Relaxed structures from a DFT study of Ir on Pt's site at the intrinsic stacking fault on (111) in Pt (Fm-3m)

They can include metastable forms and reference structures, such as a clean host or a free molecule. Learned potentials proposed many of the starting structures, and made any amorphous part.

A guest at one site (IrPt131), relaxed in r2SCAN:
132
Lattice="8.3613 -4.8274 0 0 9.6548 0 0 0 25.1164" pbc="T T T"
Pt 5.574 -3.218 2.24
Pt 1.394 -0.804 2.242
Pt 4.179 -0.804 2.239
Pt 6.968 -0.805 2.24
Pt 0 1.609 2.242
Pt 2.787 1.609 2.242
Pt 5.574 1.609 2.24
Pt 1.394 4.021 2.239
Pt 4.18 4.023 2.24
Pt 6.969 4.024 2.239
Pt 0 6.437 2.24
Pt 2.787 6.437 2.24
Pt 6.968 -4.023 4.521
Pt 2.788 -1.609 4.521
Pt 5.577 -1.61 4.517
Pt 1.394 0.805 4.523
Pt 4.181 0.804 4.521
Pt 6.968 0.805 4.516
Pt 0 3.219 4.521
Pt 2.787 3.219 4.521
Pt 5.572 3.217 4.517
Pt 1.394 5.635 4.517
Pt 4.181 5.632 4.516
Pt -0.001 8.046 4.521
Pt 4.188 -2.415 6.789
Pt 6.978 -2.419 6.803
Pt 2.789 -0.001 6.797
Pt 5.579 -0.005 6.789
Pt 1.394 2.415 6.797
Pt 4.171 2.408 6.803
Pt 6.961 2.412 6.789
Pt 0.002 4.834 6.789
Pt 2.785 4.834 6.789
Pt 5.569 4.822 6.789
Pt 8.36 4.826 6.797
Pt 1.394 7.253 6.803
Pt 1.394 -0.794 9.077
Pt 4.19 -0.81 9.055
Pt 6.974 -0.805 9.059
Pt 0.009 1.604 9.077
Pt 2.778 1.604 9.077
Pt 5.571 1.604 9.059
Pt 8.358 1.614 9.059
Pt 1.394 4.033 9.055
Pt 4.175 4.023 9.059
Pt 6.959 4.018 9.055
Pt 2.79 6.442 9.059
Pt 5.577 6.432 9.059
Pt 6.989 -4.025 11.355
Pt 2.778 -1.59 11.355
Pt 5.576 -1.61 11.355
Ir 1.394 0.805 11.351
Pt 4.16 0.803 11.355
Pt 6.968 0.805 11.354
Pt 0.012 3.201 11.355
Pt 2.775 3.201 11.355
Pt 5.572 3.217 11.355
Pt 1.394 5.635 11.355
Pt 4.181 5.632 11.354
Pt 0.009 8.065 11.355
Pt 1.394 -0.793 13.663
Pt 4.187 -0.808 13.686
Pt 6.969 -0.804 13.681
Pt 0.01 1.603 13.663
Pt 2.777 1.603 13.663
Pt 5.574 1.608 13.681
Pt 8.36 1.61 13.681
Pt 1.394 4.031 13.686
Pt 4.179 4.023 13.681
Pt 6.961 4.019 13.686
Pt 2.788 6.438 13.681
Pt 5.575 6.435 13.681
Pt 6.97 -4.019 15.976
Pt 5.571 -1.607 15.984
Pt 8.359 -1.613 15.976
Pt 1.394 0.805 15.98
Pt 4.179 0.808 15.976
Pt 6.968 0.805 15.982
Pt 2.789 3.215 15.976
Pt 5.577 3.22 15.984
Pt 1.394 5.629 15.984
Pt 4.181 5.632 15.982
Pt 0.004 8.046 15.976
Pt 2.783 8.046 15.976
Pt 4.179 -2.414 18.249
Pt 6.967 -2.413 18.247
Pt -0.001 0 18.246
Pt 2.788 0 18.246
Pt 5.574 0.001 18.249
Pt 1.394 2.414 18.246
Pt 4.181 2.414 18.247
Pt 6.969 2.414 18.249
Pt -0.001 4.826 18.249
Pt 2.788 4.826 18.249
Pt 5.575 4.828 18.249
Pt 1.394 7.24 18.247
Pt 5.575 -3.218 20.523
Pt 1.394 -0.804 20.521
Pt 4.18 -0.804 20.522
Pt 6.968 -0.805 20.523
Pt 0.001 1.609 20.521
Pt 2.787 1.609 20.521
Pt 5.574 1.609 20.523
Pt 1.394 4.023 20.522
Pt 4.18 4.022 20.523
Pt 6.968 4.023 20.522
Pt 0 6.437 20.523
Pt 2.787 6.437 20.523
Pt 6.968 -4.023 22.8
Pt 2.787 -1.609 22.8
Pt 5.574 -1.609 22.801
Pt 1.394 0.805 22.802
Pt 4.18 0.805 22.8
Pt 6.968 0.805 22.801
Pt 0 3.218 22.8
Pt 2.787 3.218 22.8
Pt 5.574 3.218 22.801
Pt 1.394 5.632 22.801
Pt 4.181 5.632 22.801
Pt 0 8.046 22.8
Pt 4.181 -2.414 25.079
Pt 6.968 -2.414 25.079
Pt 0 0 25.079
Pt 2.787 0 25.079
Pt 5.574 0 25.079
Pt 1.394 2.414 25.079
Pt 4.181 2.414 25.079
Pt 6.968 2.414 25.079
Pt 0 4.827 25.079
Pt 2.787 4.827 25.079
Pt 5.574 4.827 25.079
Pt 1.394 7.241 25.079

A guest at one site (IrPt131), relaxed in r2SCAN:
132
Lattice="8.3613 -4.8274 0 0 9.6548 0 0 0 25.1164" pbc="T T T"
Pt 5.574 -3.218 2.238
Pt 1.393 -0.805 2.243
Pt 4.181 -0.805 2.243
Pt 6.969 -0.805 2.238
Pt 0 1.609 2.243
Pt 2.787 1.609 2.246
Pt 5.574 1.609 2.243
Pt 1.393 4.023 2.243
Pt 4.181 4.023 2.243
Pt 6.967 4.022 2.238
Pt 0 6.437 2.238
Pt 2.787 6.438 2.238
Pt 2.787 -1.598 4.528
Pt 5.582 -1.611 4.515
Pt 1.392 0.803 4.525
Pt 4.183 0.803 4.525
Pt 6.973 0.799 4.515
Pt 0.01 3.212 4.528
Pt 2.787 3.22 4.525
Pt 5.564 3.212 4.528
Pt 8.354 3.216 4.515
Pt 1.396 5.64 4.515
Pt 4.179 5.64 4.515
Pt 6.962 5.626 4.515
Pt 4.183 -2.406 6.791
Pt 6.973 -2.42 6.791
Pt 2.787 0.014 6.811
Pt 5.584 -0.006 6.786
Pt 1.406 2.407 6.811
Pt 4.169 2.407 6.811
Pt 6.962 2.407 6.791
Pt 0.008 4.826 6.791
Pt 2.787 4.839 6.786
Pt 5.566 4.826 6.791
Pt 8.351 4.822 6.786
Pt 1.391 7.249 6.791
Pt 5.574 -3.218 9.053
Pt 1.4 -0.789 9.056
Pt 4.174 -0.789 9.056
Pt 6.97 -0.806 9.055
Pt 0.017 1.608 9.056
Ir 2.787 1.609 9.058
Pt 5.558 1.608 9.056
Pt 1.403 4.009 9.056
Pt 4.171 4.009 9.056
Pt 6.965 4.021 9.055
Pt 0 6.437 9.053
Pt 2.787 6.439 9.055
Pt 1.405 0.811 11.336
Pt 4.169 0.811 11.336
Pt 2.787 3.205 11.336
Pt 6.973 -4.017 11.35
Pt 5.566 -1.608 11.35
Pt 8.35 -1.603 11.357
Pt 6.962 0.811 11.35
Pt 5.585 3.225 11.357
Pt 1.391 5.624 11.35
Pt 4.183 5.624 11.35
Pt 0.008 8.047 11.35
Pt 2.787 8.033 11.357
Pt 5.574 -3.218 13.68
Pt 1.392 -0.802 13.679
Pt 4.182 -0.802 13.679
Pt 6.97 -0.806 13.684
Pt 0.001 1.607 13.679
Pt 2.787 1.609 13.684
Pt 5.573 1.607 13.679
Pt 1.396 4.023 13.679
Pt 4.178 4.023 13.679
Pt 6.965 4.021 13.684
Pt 0 6.437 13.68
Pt 2.787 6.439 13.684
Pt 2.787 -1.606 15.981
Pt 5.576 -1.609 15.982
Pt 1.393 0.804 15.982
Pt 4.182 0.804 15.982
Pt 6.969 0.803 15.982
Pt 0.003 3.217 15.981
Pt 2.787 3.219 15.982
Pt 5.572 3.217 15.981
Pt 8.36 3.218 15.982
Pt 1.394 5.634 15.982
Pt 4.18 5.634 15.982
Pt 6.967 5.631 15.982
Pt 4.181 -2.413 18.25
Pt 6.968 -2.414 18.25
Pt 2.787 0.001 18.25
Pt 1.394 2.413 18.25
Pt 4.18 2.413 18.25
Pt 6.967 2.413 18.25
Pt 0 4.827 18.25
Pt 5.574 4.827 18.25
Pt 1.393 7.242 18.25
Pt -0.001 0 18.25
Pt 5.575 0 18.25
Pt 2.787 4.828 18.25
Pt 5.574 -3.218 20.523
Pt 1.394 -0.805 20.523
Pt 4.181 -0.805 20.523
Pt 6.968 -0.805 20.523
Pt 0 1.609 20.523
Pt 2.787 1.609 20.525
Pt 5.574 1.609 20.523
Pt 1.393 4.023 20.523
Pt 4.181 4.023 20.523
Pt 6.968 4.023 20.523
Pt 0 6.437 20.523
Pt 2.787 6.436 20.523
Pt 6.968 -4.023 22.802
Pt 2.787 -1.609 22.802
Pt 5.574 -1.609 22.802
Pt 1.394 0.805 22.802
Pt 4.181 0.805 22.802
Pt 6.968 0.805 22.802
Pt 0 3.218 22.802
Pt 2.787 3.218 22.802
Pt 5.574 3.218 22.802
Pt 1.394 5.632 22.802
Pt 4.181 5.632 22.802
Pt 0 8.046 22.802
Pt 4.181 -2.413 25.079
Pt 6.968 -2.414 25.079
Pt 0.002 0.001 25.078
Pt 2.787 0.001 25.082
Pt 5.573 0.001 25.078
Pt 1.394 2.413 25.082
Pt 4.18 2.413 25.082
Pt 6.967 2.413 25.079
Pt 0 4.827 25.079
Pt 2.787 4.826 25.078
Pt 5.574 4.827 25.079
Pt 1.394 7.242 25.079

A guest at one site (IrPt131), relaxed in r2SCAN:
132
Lattice="8.3613 -4.8274 0 0 9.6548 0 0 0 25.1164" pbc="T T T"
Pt 5.583 -3.223 2.249
Pt 1.395 -0.806 2.247
Pt 4.186 -0.809 2.238
Pt 6.969 -0.798 2.238
Pt 0 1.611 2.247
Pt 2.779 1.604 2.249
Pt 5.568 1.607 2.238
Pt 1.392 4.029 2.238
Pt 4.176 4.018 2.238
Pt 6.966 4.022 2.247
Pt 0 6.446 2.249
Pt 2.794 6.435 2.238
Pt 6.979 -4.03 4.538
Pt 2.796 -1.615 4.514
Pt 5.582 -1.611 4.518
Pt 1.382 0.798 4.538
Pt 4.176 0.799 4.518
Pt 6.965 0.812 4.518
Pt 0 3.229 4.514
Pt 2.78 3.217 4.518
Pt 5.565 3.213 4.514
Pt 1.396 5.639 4.518
Pt 4.186 5.626 4.518
Pt 0 8.059 4.538
Pt 4.181 -2.414 6.788
Pt 6.977 -2.428 6.789
Ir 0 0 6.794
Pt 2.77 -0.001 6.789
Pt 5.574 0 6.788
Pt 1.385 2.399 6.789
Pt 4.18 2.413 6.788
Pt 6.976 2.429 6.789
Pt 0 4.828 6.788
Pt 2.787 4.827 6.788
Pt 5.591 4.827 6.789
Pt 1.385 7.256 6.789
Pt 1.384 -0.799 9.038
Pt 0 1.598 9.038
Pt 6.978 4.029 9.038
Pt 5.566 -3.213 9.057
Pt 4.177 -0.8 9.052
Pt 6.966 -0.81 9.052
Pt 2.796 1.614 9.057
Pt 5.58 1.61 9.052
Pt 1.396 4.017 9.052
Pt 4.185 4.027 9.052
Pt 0 6.427 9.057
Pt 2.781 6.438 9.052
Pt 6.965 -4.021 11.348
Pt 2.78 -1.605 11.344
Pt 1.396 0.806 11.348
Pt 0 3.21 11.344
Pt 5.581 3.222 11.344
Pt 0 8.043 11.348
Pt 5.569 -1.607 11.354
Pt 4.185 0.808 11.354
Pt 6.969 0.799 11.354
Pt 2.792 3.22 11.354
Pt 1.392 5.626 11.354
Pt 4.176 5.636 11.354
Pt 5.576 -3.219 13.682
Pt 1.394 -0.805 13.681
Pt 4.181 -0.805 13.683
Pt 6.968 -0.804 13.683
Pt 0 1.609 13.681
Pt 2.785 1.608 13.682
Pt 5.573 1.609 13.683
Pt 1.393 4.024 13.683
Pt 4.18 4.022 13.683
Pt 6.967 4.023 13.681
Pt 0 6.439 13.682
Pt 2.788 6.436 13.683
Pt 6.968 -4.023 15.983
Pt 2.787 -1.609 15.983
Pt 5.574 -1.61 15.983
Pt 1.393 0.804 15.983
Pt 4.18 0.805 15.983
Pt 6.968 0.805 15.983
Pt 0 3.218 15.983
Pt 2.787 3.218 15.983
Pt 5.574 3.218 15.983
Pt 1.393 5.632 15.983
Pt 4.181 5.632 15.983
Pt 0 8.046 15.983
Pt 4.18 -2.414 18.251
Pt 6.968 -2.414 18.25
Pt 0 0 18.252
Pt 2.787 0 18.25
Pt 5.574 0 18.251
Pt 1.394 2.414 18.25
Pt 4.181 2.414 18.251
Pt 6.968 2.414 18.25
Pt 0 4.827 18.251
Pt 2.787 4.827 18.251
Pt 5.574 4.828 18.25
Pt 1.393 7.241 18.25
Pt 5.574 -3.218 20.524
Pt 1.394 -0.805 20.525
Pt 4.181 -0.804 20.524
Pt 6.968 -0.805 20.524
Pt 0 1.609 20.525
Pt 2.787 1.609 20.524
Pt 5.574 1.609 20.524
Pt 1.394 4.023 20.524
Pt 4.181 4.023 20.524
Pt 6.968 4.023 20.525
Pt 0 6.437 20.524
Pt 2.787 6.436 20.524
Pt 6.968 -4.023 22.805
Pt 2.786 -1.608 22.802
Pt 5.574 -1.609 22.802
Pt 1.393 0.804 22.805
Pt 4.18 0.804 22.802
Pt 6.968 0.805 22.802
Pt 0 3.217 22.802
Pt 2.787 3.218 22.802
Pt 5.576 3.219 22.802
Pt 1.393 5.632 22.802
Pt 4.181 5.632 22.802
Pt 0 8.046 22.805
Pt 4.181 -2.414 25.077
Pt 6.968 -2.414 25.083
Pt 0 0 25.086
Pt 2.787 0 25.083
Pt 5.574 0 25.077
Pt 1.394 2.414 25.083
Pt 4.18 2.413 25.077
Pt 6.968 2.414 25.083
Pt 0 4.828 25.077
Pt 2.787 4.827 25.077
Pt 5.574 4.828 25.083
Pt 1.393 7.241 25.083

A guest at one site (IrPt131), relaxed in r2SCAN:
132
Lattice="8.3613 -4.8274 0 0 9.6548 0 0 0 25.1164" pbc="T T T"
Pt 5.574 -3.218 2.238
Pt 1.402 -0.79 2.238
Pt 4.172 -0.79 2.238
Pt 6.968 -0.805 2.238
Pt 0.017 1.609 2.238
Ir 2.787 1.609 2.239
Pt 5.557 1.609 2.238
Pt 1.402 4.008 2.238
Pt 4.172 4.008 2.238
Pt 6.968 4.023 2.238
Pt 0 6.437 2.238
Pt 2.787 6.437 2.238
Pt 6.973 -4.017 4.513
Pt 5.567 -1.608 4.513
Pt 8.352 -1.604 4.518
Pt 1.405 0.811 4.495
Pt 4.169 0.811 4.495
Pt 6.963 0.81 4.513
Pt 2.787 3.205 4.495
Pt 5.584 3.224 4.518
Pt 1.391 5.625 4.513
Pt 4.183 5.625 4.513
Pt 0.008 8.047 4.513
Pt 2.787 8.034 4.518
Pt 6.962 -2.408 6.789
Pt 0.01 0.006 6.778
Pt 2.787 -0.002 6.78
Pt 5.564 0.006 6.778
Pt 8.354 0.002 6.789
Pt 1.391 2.415 6.78
Pt 4.183 2.415 6.78
Pt 6.973 2.419 6.789
Pt 2.787 4.816 6.778
Pt 5.582 4.83 6.789
Pt 1.395 7.233 6.789
Pt 4.179 7.233 6.789
Pt 2.787 1.609 9.048
Pt 5.574 -3.218 9.056
Pt 1.394 -0.805 9.051
Pt 4.18 -0.805 9.051
Pt 6.965 -0.803 9.056
Pt 0 1.61 9.051
Pt 5.574 1.61 9.051
Pt 1.393 4.023 9.051
Pt 4.181 4.023 9.051
Pt 6.97 4.024 9.056
Pt 0 6.437 9.056
Pt 2.787 6.434 9.056
Pt 2.787 -1.606 11.354
Pt 5.575 -1.609 11.354
Pt 1.394 0.805 11.351
Pt 4.181 0.805 11.351
Pt 6.968 0.803 11.354
Pt 0.003 3.217 11.354
Pt 2.787 3.218 11.351
Pt 5.571 3.217 11.354
Pt 8.36 3.218 11.354
Pt 1.394 5.633 11.354
Pt 4.18 5.633 11.354
Pt 6.967 5.631 11.354
Pt 5.574 -3.218 13.685
Pt 1.394 -0.805 13.685
Pt 4.18 -0.805 13.685
Pt 6.967 -0.804 13.685
Pt 0 1.61 13.685
Pt 2.787 1.609 13.685
Pt 5.574 1.61 13.685
Pt 1.393 4.023 13.685
Pt 4.181 4.023 13.685
Pt 6.968 4.023 13.685
Pt 0 6.437 13.685
Pt 2.787 6.436 13.685
Pt 6.968 -4.023 15.985
Pt 2.787 -1.609 15.985
Pt 5.574 -1.609 15.985
Pt 1.394 0.805 15.985
Pt 4.18 0.805 15.985
Pt 6.968 0.805 15.985
Pt 0 3.218 15.985
Pt 2.787 3.218 15.985
Pt 5.574 3.218 15.985
Pt 1.394 5.632 15.985
Pt 4.181 5.632 15.985
Pt 0 8.046 15.985
Pt 4.181 -2.413 18.252
Pt 6.968 -2.414 18.252
Pt 0.001 0.001 18.252
Pt 2.787 0 18.255
Pt 5.573 0.001 18.252
Pt 1.394 2.413 18.255
Pt 4.18 2.413 18.255
Pt 6.967 2.413 18.252
Pt 0 4.827 18.252
Pt 2.787 4.826 18.252
Pt 5.574 4.827 18.252
Pt 1.394 7.242 18.252
Pt 5.574 -3.218 20.523
Pt 1.394 -0.805 20.528
Pt 4.181 -0.805 20.528
Pt 6.968 -0.805 20.523
Pt 0 1.609 20.528
Pt 2.787 1.609 20.531
Pt 5.574 1.609 20.528
Pt 1.393 4.023 20.528
Pt 4.181 4.023 20.528
Pt 6.967 4.022 20.523
Pt 0 6.437 20.523
Pt 2.787 6.437 20.523
Pt 2.787 -1.599 22.812
Pt 5.581 -1.611 22.801
Pt 1.392 0.803 22.81
Pt 4.183 0.803 22.81
Pt 6.973 0.8 22.801
Pt 0.009 3.213 22.812
Pt 2.787 3.22 22.81
Pt 5.566 3.213 22.812
Pt 8.355 3.216 22.801
Pt 1.395 5.639 22.801
Pt 4.179 5.639 22.801
Pt 6.963 5.627 22.801
Pt 4.183 -2.406 25.081
Pt 6.973 -2.42 25.081
Pt 2.787 0.013 25.099
Pt 5.584 -0.006 25.076
Pt 1.405 2.407 25.099
Pt 4.169 2.407 25.099
Pt 6.963 2.408 25.081
Pt 0.008 4.826 25.081
Pt 2.787 4.839 25.076
Pt 5.566 4.826 25.081
Pt 8.351 4.822 25.076
Pt 1.391 7.249 25.081

A guest at one site (IrPt131), relaxed in r2SCAN:
132
Lattice="8.3613 -4.8274 0 0 9.6548 0 0 0 25.1164" pbc="T T T"
Pt 5.564 -3.213 2.241
Pt 1.382 -0.798 2.218
Pt 4.176 -0.799 2.236
Pt 6.965 -0.812 2.236
Pt 0 1.596 2.218
Pt 2.797 1.615 2.241
Pt 5.582 1.611 2.236
Pt 1.396 4.016 2.236
Pt 4.186 4.029 2.236
Pt 6.979 4.029 2.218
Pt 0 6.425 2.241
Pt 2.78 6.438 2.236
Pt 6.966 -4.022 4.508
Pt 2.778 -1.604 4.505
Pt 5.567 -1.607 4.516
Pt 1.395 0.806 4.508
Pt 4.186 0.809 4.516
Pt 6.969 0.798 4.516
Pt 0 3.208 4.505
Pt 2.794 3.22 4.516
Pt 5.583 3.223 4.505
Pt 1.392 5.625 4.516
Pt 4.176 5.637 4.516
Pt 0 8.044 4.508
Pt 4.179 -2.413 6.789
Pt 6.967 -2.414 6.784
Pt 0 0 6.781
Pt 2.787 0 6.784
Pt 5.574 0 6.789
Pt 1.394 2.414 6.784
Pt 4.182 2.415 6.789
Pt 6.968 2.414 6.784
Pt 0 4.826 6.789
Pt 2.787 4.827 6.789
Pt 5.574 4.828 6.784
Pt 1.393 7.241 6.784
Pt 5.575 -3.219 9.055
Pt 1.393 -0.804 9.052
Pt 4.18 -0.804 9.054
Pt 6.968 -0.805 9.054
Pt 0 1.608 9.052
Pt 2.786 1.608 9.055
Pt 5.575 1.61 9.054
Pt 1.393 4.022 9.054
Pt 4.181 4.023 9.054
Pt 6.968 4.023 9.052
Pt 0 6.438 9.055
Pt 2.786 6.437 9.054
Pt 6.968 -4.023 11.354
Pt 2.787 -1.609 11.354
Pt 5.574 -1.609 11.354
Pt 1.394 0.805 11.354
Pt 4.181 0.804 11.354
Pt 6.968 0.805 11.354
Pt 0 3.218 11.354
Pt 2.787 3.218 11.354
Pt 5.574 3.218 11.354
Pt 1.394 5.632 11.354
Pt 4.181 5.632 11.354
Pt 0 8.046 11.354
Pt 5.574 -3.218 13.686
Pt 1.394 -0.805 13.686
Pt 4.181 -0.804 13.686
Pt 6.968 -0.805 13.686
Pt 0 1.609 13.686
Pt 2.787 1.609 13.686
Pt 5.574 1.609 13.686
Pt 1.394 4.023 13.686
Pt 4.181 4.023 13.686
Pt 6.968 4.023 13.686
Pt 0 6.437 13.686
Pt 2.787 6.436 13.686
Pt 6.968 -4.023 15.988
Pt 2.786 -1.608 15.985
Pt 5.575 -1.61 15.985
Pt 1.393 0.804 15.988
Pt 4.18 0.804 15.985
Pt 6.968 0.805 15.985
Pt 0 3.217 15.985
Pt 2.786 3.218 15.985
Pt 5.575 3.219 15.985
Pt 1.393 5.633 15.985
Pt 4.181 5.632 15.985
Pt 0 8.046 15.988
Pt 4.182 -2.415 18.251
Pt 6.968 -2.414 18.256
Pt 0 0 18.259
Pt 2.787 0 18.256
Pt 5.574 0 18.251
Pt 1.393 2.414 18.256
Pt 4.179 2.413 18.251
Pt 6.967 2.414 18.256
Pt 0 4.829 18.251
Pt 2.787 4.827 18.251
Pt 5.574 4.827 18.256
Pt 1.394 7.241 18.256
Pt 5.583 -3.223 20.535
Pt 1.395 -0.806 20.532
Pt 4.186 -0.809 20.523
Pt 6.969 -0.798 20.523
Pt 0 1.611 20.532
Pt 2.778 1.604 20.535
Pt 5.567 1.607 20.523
Pt 1.392 4.03 20.523
Pt 4.176 4.018 20.523
Pt 6.966 4.022 20.532
Pt 0 6.447 20.535
Pt 2.794 6.435 20.523
Pt 6.979 -4.029 22.822
Pt 2.797 -1.615 22.799
Pt 5.582 -1.611 22.804
Pt 1.382 0.798 22.822
Pt 4.176 0.799 22.804
Pt 6.965 0.812 22.804
Pt 0 3.23 22.799
Pt 2.78 3.217 22.804
Pt 5.564 3.213 22.799
Pt 1.396 5.639 22.804
Pt 4.186 5.626 22.804
Pt 0 8.059 22.822
Pt 4.181 -2.414 25.078
Pt 6.976 -2.429 25.078
Ir 0 0 25.078
Pt 2.77 0 25.078
Pt 5.574 0 25.078
Pt 1.385 2.399 25.078
Pt 4.181 2.414 25.078
Pt 6.976 2.429 25.078
Pt 0 4.827 25.078
Pt 2.787 4.827 25.078
Pt 5.591 4.827 25.078
Pt 1.385 7.256 25.078
